Relaxed surfaces of MoTe2 (P21/m)

Miller indices refer to the conventional cell with roughly a = 6.3 Å, b = 3.5 Å, c = 14.9 Å, beta = 92.1°. A slab's termination, or an adsorbate's site, needn't be the most stable one. Unless it was free, the lattice is the bulk crystal's, which may come from another functional.

A (001) slab (4 Mo and 8 Te atoms), relaxed in r2SCAN+D4 with the first 4 atoms held:
12
Lattice="3.4921 0 0 0 6.3236 0 0 0 25.831" pbc="T T F"
Te 2.619 2.994 10.795
Te 0.873 6.11 11.394
Te 0.873 2.671 14.434
Te 2.619 5.863 15.036
Te 2.619 0.79 7.292
Te 0.873 3.904 7.871
Mo 0.873 1.429 9.242
Mo 2.619 5.471 9.441
Mo 2.619 2.021 16.385
Mo 0.873 4.302 16.591
Te 0.873 0.457 17.958
Te 2.619 3.66 18.539
